Relaxed point defects in LaFe2AsN (Cmcm)

Each is one defect in a periodic cell, named by the atoms that it adds and removes. Nearby atoms may have rearranged, and its site needn't be the most stable one. Unless it was free, the lattice is the bulk crystal's, which may come from another functional.

One N vacancy (As16Fe32La16N15), relaxed in r2SCAN:
79
Lattice="7.4656 0 -7.4485 -14.9312 0 0 0 11.1242 0" pbc="T T T"
Fe -3.765 1.881 -7.104
Fe 0 1.903 -7.118
Fe 3.765 1.881 -7.104
Fe -7.466 2.016 -7.059
Fe -1.858 7.45 -7.102
Fe 1.858 7.45 -7.102
Fe -5.597 7.45 -7.106
Fe 5.597 7.45 -7.106
As -9.332 2.597 -5.577
As -5.599 2.597 -5.577
As -1.873 2.594 -5.597
As 1.873 2.594 -5.597
La -7.466 5.142 -5.591
La -3.735 5.127 -5.588
La 0 5.129 -5.584
La 3.735 5.127 -5.588
As -7.466 8.179 -5.603
As -3.728 8.151 -5.595
As 0 8.154 -5.57
As 3.728 8.151 -5.595
La -1.863 10.689 -5.598
La 1.863 10.689 -5.598
La -9.356 10.684 -5.533
La -5.575 10.684 -5.533
Fe -7.466 1.872 -4.088
Fe -3.73 1.906 -4.066
Fe 0 1.906 -4.074
Fe 3.73 1.906 -4.066
Fe -1.871 7.446 -4.065
Fe 1.871 7.446 -4.065
Fe -9.333 7.46 -4.07
Fe -5.599 7.46 -4.07
N -3.733 0 -3.725
N 0 0.014 -3.742
N 3.733 0 -3.725
N -9.329 5.567 -3.723
N -5.602 5.567 -3.723
N -1.863 5.556 -3.727
N 1.863 5.556 -3.727
N -7.466 11.11 -3.709
Fe -9.336 3.677 -3.385
Fe -5.595 3.677 -3.385
Fe -1.867 3.663 -3.381
Fe 1.867 3.663 -3.381
Fe -11.196 9.218 -3.384
Fe -7.466 9.217 -3.376
Fe -3.736 9.218 -3.384
Fe 0 9.252 -3.362
La -9.329 0.434 -1.852
La -5.602 0.434 -1.852
La -1.891 0.439 -1.918
La 1.891 0.439 -1.918
As -11.194 2.972 -1.855
As -7.466 2.969 -1.88
As -3.737 2.972 -1.855
La -11.2 5.996 -1.862
La -7.466 5.994 -1.866
La -3.731 5.996 -1.862
La 0 5.981 -1.859
As -9.338 8.529 -1.853
As -5.593 8.529 -1.853
As -1.866 8.527 -1.874
As 1.866 8.527 -1.874
As 0 2.945 -1.847
Fe 0 9.108 -0.392
Fe -13.063 3.673 -0.344
Fe -9.324 3.673 -0.348
Fe -5.607 3.673 -0.348
Fe -1.868 3.673 -0.344
Fe -11.231 9.242 -0.346
Fe -7.466 9.22 -0.332
Fe -3.7 9.242 -0.346
N -11.185 0 -0.001
N -7.466 0 -0.001
N -3.747 0 -0.001
N -13.044 5.561 -0.001
N -9.327 5.562 -0.001
N -5.604 5.562 -0.001
N -1.887 5.561 -0.001
